Relaxed surfaces of CoZr8Ni5Pd3Pb8 (R3m)

Miller indices refer to the conventional cell with roughly a = 8.9 Å, c = 21.8 Å. A slab's termination, or an adsorbate's site, needn't be the most stable one. Unless it was free, the lattice is the bulk crystal's, which may come from another functional.

A (10-11) slab (2 Co, 10 Ni, 16 Pb, 6 Pd and 16 Zr atoms, net moment 3.6 μB), relaxed in PBEsol with the first 24 atoms held:
50
Lattice="8.8557 0 0 -4.4241 7.6714 0 0 0 27.7717" pbc="T T F"
Pb 2.296 1.251 11.145
Pb -0.051 5.145 11.135
Pb 4.495 5.057 11.145
Pb 6.54 1.338 11.206
Pd 0.019 2.538 12.055
Ni 4.404 2.572 12.079
Ni -2.223 6.4 12.076
Pd 2.242 6.387 12.055
Zr 2.257 3.812 12.956
Zr -2.232 3.874 13
Zr -4.374 7.642 13.039
Zr -0.039 7.669 13
Pb 4.495 2.519 14.733
Pb -0.051 2.539 14.82
Pb -2.189 6.38 14.772
Pb 2.207 6.447 14.82
Ni 4.415 0.005 15.689
Pd 2.242 3.82 15.684
Ni 6.633 3.845 15.689
Ni -4.412 7.664 15.68
Zr 2.196 1.208 16.54
Zr 4.482 5.166 16.54
Zr 6.655 1.272 16.585
Zr -0.039 5.138 16.578
Pb -4.353 7.63 7.489
Pb 2.216 3.836 7.708
Pb -2.232 3.917 7.751
Pb -0.077 7.648 7.751
Pd 6.651 1.274 8.428
Ni 2.192 1.294 8.523
Ni 0 5.116 8.464
Ni 4.406 5.126 8.523
Zr 0.029 2.586 9.278
Zr 4.379 2.586 9.305
Zr -2.23 6.404 9.342
Zr 2.206 6.354 9.278
Co 8.81 0.026 10.229
Co 4.356 2.599 17.569
Pb -2.159 3.846 18.338
Pb 0.021 7.62 18.338
Pb 8.827 0.016 18.352
Pb 2.126 3.887 18.458
Ni 6.635 1.283 19.324
Pd 2.216 1.267 19.448
Ni -0.028 5.132 19.408
Pd 4.441 5.119 19.448
Zr -0.096 2.58 20.046
Zr 2.148 6.466 20.046
Zr 4.517 2.507 20.106
Zr -2.139 6.351 20.079

A (11-20) slab (3 Co, 15 Ni, 24 Pb, 9 Pd and 24 Zr atoms, net moment 5.5 μB), relaxed in PBEsol with the first 25 atoms held:
75
Lattice="8.8557 0 0 -0.0075 12.5264 0 0 0 26.1449" pbc="T T F"
Zr 4.475 4.683 11.93
Pd 6.666 0.012 11.993
Pb 0.063 1.623 12.018
Pb 4.373 1.557 11.959
Zr 8.809 4.683 11.977
Pd 2.235 6.275 12.008
Ni 6.625 6.252 11.998
Pb 8.797 7.821 12.042
Pb 4.487 7.887 11.983
Zr 4.377 10.946 12.024
Ni 2.194 12.516 12.003
Zr 0.043 10.946 12.071
Zr 2.192 1.518 14.215
Zr 6.681 1.594 14.215
Ni 8.828 3.113 14.215
Pd 4.443 3.155 14.215
Pb 2.109 4.625 14.215
Pb 6.72 4.731 14.215
Co 4.368 6.223 14.215
Zr 6.647 7.836 14.215
Zr 2.188 7.914 14.215
Ni 0.005 9.402 14.215
Ni 4.407 9.387 14.215
Pb 6.623 10.893 14.215
Pb 2.228 10.975 14.215
Pb 0.101 1.696 7.281
Pb 4.291 1.668 7.336
Pb 8.74 7.835 7.303
Pb 4.534 7.943 7.326
Pd 2.225 6.227 7.617
Zr 0.068 11.02 7.584
Pd 6.616 12.506 7.618
Zr 4.296 10.969 7.718
Zr 4.51 4.692 7.75
Zr 8.768 4.719 7.753
Ni 6.633 6.174 7.794
Ni 2.154 12.463 7.819
Co 8.839 0.049 9.619
Zr 6.589 1.586 9.712
Zr 6.583 7.734 9.749
Zr 2.272 7.793 9.699
Pd -0.001 9.383 9.747
Zr 2.25 1.537 9.783
Ni 4.435 3.144 9.761
Ni 8.833 3.086 9.776
Pb 2.194 4.58 9.806
Ni 4.391 9.371 9.762
Pb 6.556 10.859 9.792
Pb 6.654 4.628 9.874
Pb 2.253 10.916 9.892
Pb 0.042 1.575 16.315
Ni 2.192 0 16.433
Ni 6.614 6.283 16.435
Pb 8.803 7.804 16.4
Pb 4.462 7.868 16.393
Zr 0.062 10.909 16.38
Pb 4.392 1.517 16.463
Zr 8.789 4.651 16.5
Pd 2.229 6.262 16.453
Zr 4.361 10.93 16.462
Pd 6.659 12.492 16.48
Zr 4.489 4.656 16.551
Zr 2.153 1.641 18.501
Ni 8.84 3.049 18.47
Ni 4.435 3.166 18.498
Zr 6.561 7.846 18.505
Ni 4.407 9.376 18.518
Co 8.789 12.461 18.503
Zr 6.694 1.683 18.576
Zr 2.276 7.911 18.555
Pd 8.841 9.487 18.604
Pb 2.181 4.761 18.938
Pb 6.67 4.824 18.893
Pb 2.313 11.123 18.902
Pb 6.488 11.052 19.022

A (01-12) slab (2 Co, 10 Ni, 16 Pb, 6 Pd and 16 Zr atoms, net moment 2.7 μB), relaxed in PBEsol with the first 20 atoms held:
50
Lattice="8.8557 0 0 0 8.8594 0 0 0 27.5156" pbc="T T F"
Zr 2.249 0 12.233
Zr 6.616 0 12.157
Pb 8.797 2.257 12.196
Zr 6.647 4.43 12.212
Pb 8.797 6.603 12.196
Pb 4.487 2.198 12.262
Zr 2.188 4.43 12.29
Pb 4.487 6.662 12.262
Pd 0.011 0 13.793
Ni 4.396 0 13.752
Ni 0.005 4.43 13.778
Ni 4.407 4.43 13.763
Pb 6.533 0 15.264
Zr 4.377 2.238 15.322
Zr 0.043 2.286 15.321
Pb 6.623 4.43 15.269
Zr 0.043 6.574 15.321
Zr 4.377 6.621 15.322
Pb 2.289 0 15.37
Pb 2.228 4.43 15.351
Pd 4.446 4.43 7.605
Ni 4.481 0 7.768
Ni 8.818 0 7.801
Pb 1.971 4.43 8.747
Pb 2.24 0 8.888
Pb 6.819 4.43 8.988
Pb 6.626 0 9.063
Zr 4.49 2.222 9.087
Zr 4.49 6.637 9.087
Zr 8.799 2.138 9.163
Zr 8.799 6.721 9.163
Pd 2.244 2.254 10.63
Co 4.294 4.43 10.553
Pd 2.244 6.606 10.63
Ni 6.618 2.232 10.661
Ni 6.618 6.628 10.661
Co 8.754 0 16.935
Ni 2.189 2.208 16.871
Pd 6.676 2.194 16.913
Ni 2.189 6.652 16.871
Pd 6.676 6.665 16.913
Zr 2.24 4.43 18.322
Zr 2.302 0 18.362
Zr 6.587 4.43 18.404
Zr 6.523 0 18.473
Pb 4.365 2.235 18.611
Pb 4.365 6.625 18.611
Pb 0.067 2.067 18.733
Pb 0.067 6.792 18.733
Ni 8.821 4.43 19.585

A (10-14) slab (3 Co, 15 Ni, 24 Pb, 9 Pd and 24 Zr atoms, net moment 5.4 μB), relaxed in PBEsol with the first 25 atoms held:
75
Lattice="8.8594 0 0 0 12.5264 0 0 0 26.2362" pbc="T T F"
Zr 2.144 4.68 11.942
Zr 6.715 4.68 11.942
Pb 2.198 7.884 11.928
Pb 6.662 7.884 11.928
Pb 2.173 1.555 12.046
Pb 6.686 1.555 12.046
Ni 0 3.136 11.982
Pd 4.43 3.152 11.975
Co 4.43 6.221 12.048
Ni 0 9.374 12.018
Ni 4.43 9.385 12.007
Zr 2.238 10.943 12.036
Zr 6.621 10.943 12.036
Pb 0 10.993 14.125
Zr 4.43 1.517 14.227
Zr 0 1.572 14.196
Pb 0 4.629 14.218
Pd 2.223 6.274 14.181
Pd 6.637 6.274 14.181
Zr 0 7.856 14.166
Zr 4.43 7.913 14.227
Pb 4.43 10.974 14.186
Ni 2.217 12.514 14.219
Ni 6.642 12.514 14.219
Pb 4.43 4.624 14.308
Pb 2.185 1.54 7.232
Pb 6.675 1.54 7.232
Pb 2.282 7.679 7.347
Pb 6.577 7.679 7.347
Pd 0 9.448 7.586
Zr 2.282 10.89 7.6
Zr 6.578 10.89 7.6
Ni 0 3.124 7.739
Ni 4.43 3.13 7.673
Zr 2.198 4.638 7.736
Zr 6.661 4.638 7.736
Ni 4.43 9.378 7.74
Co 0 12.46 7.788
Pd 2.201 0.02 9.724
Pd 6.659 0.02 9.724
Zr 4.43 1.625 9.666
Pb 4.43 4.756 9.731
Zr 0 7.801 9.722
Zr 4.43 7.849 9.737
Zr 0 1.699 9.789
Pb 0 4.751 9.81
Ni 2.215 6.246 9.785
Ni 6.645 6.246 9.785
Pb 4.43 10.933 9.826
Pb 0 10.898 9.918
Pb 2.224 1.653 16.323
Pb 6.636 1.653 16.323
Ni 0 3.096 16.44
Pb 2.236 7.904 16.404
Pb 6.624 7.904 16.404
Ni 4.43 9.403 16.423
Zr 2.329 11.011 16.42
Zr 6.531 11.011 16.42
Ni 4.43 3.108 16.465
Zr 2.198 4.719 16.513
Zr 6.661 4.719 16.513
Pd 0 9.508 16.452
Co 0 12.378 16.609
Ni 2.205 6.277 18.432
Ni 6.654 6.277 18.432
Zr 4.43 7.747 18.448
Zr 0 1.606 18.522
Zr 4.43 1.624 18.485
Zr 0 7.68 18.487
Pd 2.217 0.057 18.551
Pd 6.642 0.057 18.551
Pb 4.43 4.64 18.84
Pb 0 4.651 18.829
Pb 4.43 10.751 18.919
Pb 0 10.801 19.067

A (0001) slab (2 Co, 10 Ni, 16 Pb, 6 Pd and 16 Zr atoms, net moment 2.8 μB), relaxed in PBEsol with the first 24 atoms held:
50
Lattice="8.8594 0 0 -4.4297 7.6725 0 0 0 27.7885" pbc="T T F"
Pb 0 2.577 11.326
Pb 4.43 2.557 11.265
Pb -2.198 6.384 11.326
Pb 2.198 6.384 11.326
Ni 2.217 1.28 12.127
Ni 6.642 1.28 12.127
Ni 0 5.115 12.112
Ni 4.43 5.112 12.127
Zr 4.43 0.027 13.003
Zr 2.238 3.823 13.003
Zr 6.621 3.823 13.003
Zr 0 0 13.059
Pb 0 5.115 14.729
Pb 2.173 1.255 14.806
Pb 6.686 1.255 14.806
Pb 4.43 5.163 14.806
Ni 0 0 15.771
Pd -2.207 3.841 15.785
Pd 2.207 3.841 15.785
Pd 0 7.664 15.785
Zr 0 2.476 16.694
Zr 4.43 2.557 16.711
Zr -2.286 6.435 16.694
Zr 2.286 6.435 16.694
Pb 0 0 7.25
Pb 4.43 0.088 7.758
Pb 2.291 3.792 7.758
Pb 6.568 3.792 7.758
Pd 0 2.527 8.571
Ni 4.43 2.557 8.621
Pd -2.241 6.409 8.571
Pd 2.241 6.409 8.571
Zr 0 5.115 9.39
Zr 2.264 1.307 9.473
Zr 6.596 1.307 9.473
Zr 4.43 5.058 9.473
Co 0 0 10.051
Co 0 5.115 17.551
Pb 0 0 18.469
Pb 4.43 0.039 18.55
Pb 2.248 3.817 18.55
Pb 6.611 3.817 18.55
Ni 0 2.54 19.43
Ni -2.23 6.402 19.43
Ni 2.23 6.402 19.43
Ni 4.43 2.557 19.503
Zr 2.193 1.266 20.109
Zr 6.666 1.266 20.109
Zr 0 5.115 20.117
Zr 4.43 5.14 20.109

A (02-21) slab (3 Co, 15 Ni, 24 Pb, 9 Pd and 24 Zr atoms, net moment 4.7 μB), relaxed in PBEsol with the first 32 atoms held:
75
Lattice="8.8594 0 0 -4.4297 14.6826 0 0 0 25.8658" pbc="T T F"
Zr 0 2.681 10.807
Zr -2.192 9.965 10.811
Zr 2.192 9.965 10.811
Ni 0 5.352 11.28
Pd 4.43 5.364 11.291
Pd -2.223 12.708 11.278
Pd 2.223 12.708 11.278
Pb 4.43 8.096 11.745
Pb 2.232 0.75 11.774
Pb 6.627 0.75 11.774
Pb 0 8.033 11.754
Zr 2.144 6.044 12.659
Zr 6.715 6.044 12.659
Zr 0 13.396 12.702
Zr 4.43 13.364 12.78
Ni 0 1.317 13.166
Ni 4.43 1.303 13.161
Ni -2.212 8.659 13.162
Ni 2.212 8.659 13.162
Pb 4.43 3.88 13.616
Pb 0 3.964 13.582
Pb -2.257 11.293 13.654
Pb 2.257 11.293 13.654
Co 4.43 6.605 14.098
Zr 0 9.304 14.548
Zr 2.192 1.955 14.588
Zr 6.668 1.955 14.588
Zr 4.43 9.355 14.585
Pd 2.223 4.698 15.055
Pd 6.637 4.698 15.055
Pd 0 12.037 15.068
Ni 4.43 12.025 15.057
Pd 4.43 13.464 7.48
Pd 2.209 6.11 7.575
Pd 6.651 6.11 7.575
Ni 0 13.556 7.732
Pb 0 1.509 7.879
Pb 4.43 1.411 8.04
Pb -2.195 8.779 8.002
Pb 2.195 8.779 8.002
Zr 4.43 6.769 8.928
Zr -2.213 14.089 8.874
Zr 2.213 14.089 8.874
Zr 0 6.711 9.01
Ni 2.184 1.912 9.446
Ni 6.675 1.912 9.446
Ni 4.43 9.24 9.411
Ni 0 9.234 9.452
Pb 0 11.897 9.692
Pb 4.43 11.855 9.699
Pb 2.172 4.559 9.808
Pb 6.688 4.559 9.808
Co 4.43 14.635 10.276
Zr 4.43 2.647 10.771
Pb 4.43 0.062 15.394
Pb -2.166 7.377 15.484
Pb 2.166 7.377 15.484
Pb 4.43 14.613 15.489
Zr -2.247 12.647 16.521
Zr 2.247 12.647 16.521
Zr 0 5.34 16.57
Zr 4.43 5.402 16.585
Ni 2.218 0.588 16.939
Ni 6.642 0.588 16.939
Ni 4.43 7.993 16.897
Ni 0 8.014 16.962
Pb 4.43 10.755 17.469
Pb 2.199 3.416 17.565
Pb 6.661 3.416 17.565
Pb 0 10.848 17.648
Co 0 13.82 17.801
Zr 0 1.498 17.912
Zr -2.215 8.861 17.942
Zr 2.215 8.861 17.942
Zr 4.43 1.468 18.005

A (11-23) slab (3 Co, 15 Ni, 24 Pb, 9 Pd and 24 Zr atoms, net moment 3 μB), relaxed in PBEsol with the first 29 atoms held:
75
Lattice="8.8557 0 0 -4.4241 14.6911 0 0 0 26.2755" pbc="T T F"
Pb 2.323 4.642 11.181
Pb 4.49 12.053 11.221
Pb 6.567 4.687 11.277
Pb -0.056 12.027 11.306
Ni 8.851 0.001 11.726
Ni -2.194 7.341 11.708
Pd 2.197 7.342 11.733
Ni 0.025 14.686 11.712
Zr -2.185 9.995 12.148
Zr -0.043 2.599 12.208
Zr 4.478 2.642 12.188
Zr 2.182 10.027 12.217
Co 0.064 5.323 12.627
Pb 2.232 0.637 13.074
Pb 6.628 0.672 13.148
Pb 4.49 7.97 13.146
Pb -0.056 8.052 13.18
Pd 2.197 3.349 13.615
Ni 6.662 3.33 13.599
Ni 0.035 10.675 13.591
Pd 4.42 10.692 13.628
Zr 4.389 13.411 14.036
Zr 6.64 6.011 14.086
Zr 0.054 13.368 14.057
Zr 2.243 6.044 14.157
Pb 4.49 4.039 14.998
Pb -2.101 11.319 14.958
Pb -0.056 4.013 15.083
Pb 2.143 11.364 15.054
Pb -2.309 12.615 7.429
Pb 4.526 5.241 7.472
Pd 6.536 0.459 8.052
Ni 4.466 7.82 8.141
Ni 2.37 0.424 8.184
Ni -0.017 8.181 8.167
Zr 2.35 3.317 8.522
Zr -0.107 10.717 8.536
Zr 6.566 3.269 8.564
Zr 4.535 10.653 8.57
Co -0.078 13.304 8.806
Pb 0.073 1.251 9.166
Pb 2.257 8.677 9.168
Pb -2.239 8.628 9.292
Pb 4.382 1.323 9.403
Pd 2.196 11.482 9.712
Pd 0.001 4.037 9.757
Ni 4.474 3.928 9.87
Ni -2.208 11.309 9.886
Zr -0.029 6.715 10.244
Zr 4.472 6.669 10.261
Zr -2.214 14.006 10.34
Zr 2.244 14.078 10.385
Ni 4.448 6.613 15.522
Ni 0.054 6.665 15.498
Pd -2.254 14.032 15.532
Ni 2.259 14.054 15.507
Zr 2.19 2.024 16.024
Zr 6.637 1.97 15.991
Zr 4.432 9.161 15.985
Zr 0.087 9.269 16.017
Co 4.51 11.565 16.568
Pb -2.148 7.265 17.023
Pb 2.253 7.34 17.145
Pb 0.064 14.542 17.084
Pb -0.013 0.223 17.173
Ni -0.004 2.829 17.297
Ni 2.265 10.057 17.252
Pd 4.421 2.686 17.386
Pd -2.164 10.022 17.366
Zr 0.085 5.335 17.715
Zr 4.488 5.379 17.699
Zr 2.664 12.642 17.67
Zr -2.548 12.658 17.783
Pb 0.128 11.231 18.519
Pb 6.743 3.672 18.695

A (01-15) slab (3 Co, 15 Ni, 24 Pb, 9 Pd and 24 Zr atoms, net moment 2.3 μB), relaxed in PBEsol with the first 29 atoms held:
75
Lattice="8.8594 0 0 4.4297 14.6894 0 0 0 26.3305" pbc="T T F"
Zr 8.859 10.677 11.216
Zr 2.286 3.382 11.276
Zr 6.574 3.382 11.276
Zr 4.43 10.682 11.279
Ni 4.43 7.994 11.727
Ni 8.859 7.989 11.713
Pd 2.207 0.677 11.762
Pd 6.652 0.677 11.762
Pb 4.43 5.346 12.234
Pb 6.603 12.633 12.182
Pb 11.116 12.633 12.182
Pb 8.859 5.393 12.277
Co 8.859 2.629 12.624
Zr 2.238 7.303 13.124
Zr 6.621 7.303 13.124
Zr 4.43 0.016 13.199
Zr 4.43 14.626 13.224
Ni 2.217 4.658 13.613
Ni 6.642 4.658 13.613
Ni 4.43 12.016 13.639
Pd 8.859 12.015 13.656
Pb 8.859 9.277 13.991
Pb 4.43 9.357 14.034
Pb 2.232 2.028 14.18
Pb 6.627 2.028 14.18
Zr 4.43 3.998 14.992
Zr 8.859 4.003 15.055
Zr 6.574 11.393 15.052
Zr 11.145 11.393 15.052
Zr 6.483 10.005 7.669
Zr 11.236 10.005 7.669
Pd 2.238 7.416 8.037
Pd 6.622 7.416 8.037
Pb 8.859 11.799 8.21
Ni 8.859 14.381 8.232
Ni 4.43 14.496 8.221
Pb 4.43 11.988 8.306
Pb 2.28 4.714 8.504
Pb 6.58 4.714 8.504
Co 4.43 9.173 8.684
Zr 4.43 6.658 9.424
Zr 8.859 6.727 9.355
Zr 6.695 13.883 9.425
Zr 11.023 13.883 9.425
Ni 4.43 4.095 9.908
Pd 8.859 4.091 9.885
Ni 6.636 11.297 9.852
Ni 11.083 11.297 9.852
Pb 4.43 1.448 10.115
Pb 8.859 1.378 10.146
Pb 6.655 8.701 10.46
Pb 11.064 8.701 10.46
Ni 4.43 1.343 15.495
Ni 8.859 1.334 15.483
Pd 6.665 8.689 15.526
Pd 11.054 8.689 15.526
Pb 4.43 13.412 15.923
Pb 8.859 13.459 16.001
Pb 2.164 5.951 16.065
Pb 6.696 5.951 16.065
Co 8.859 10.552 16.375
Zr 2.193 0.622 16.906
Zr 6.666 0.622 16.906
Zr 4.43 8.054 16.902
Zr 8.859 8.04 17.038
Ni 8.859 5.208 17.205
Pd 4.43 5.266 17.334
Ni 6.611 12.697 17.339
Ni 11.108 12.697 17.339
Pb 4.43 2.555 17.92
Pb 8.859 2.652 17.893
Pb 6.573 9.902 18.098
Pb 11.146 9.902 18.098
Zr 8.859 11.781 18.391
Zr 4.43 11.901 18.417
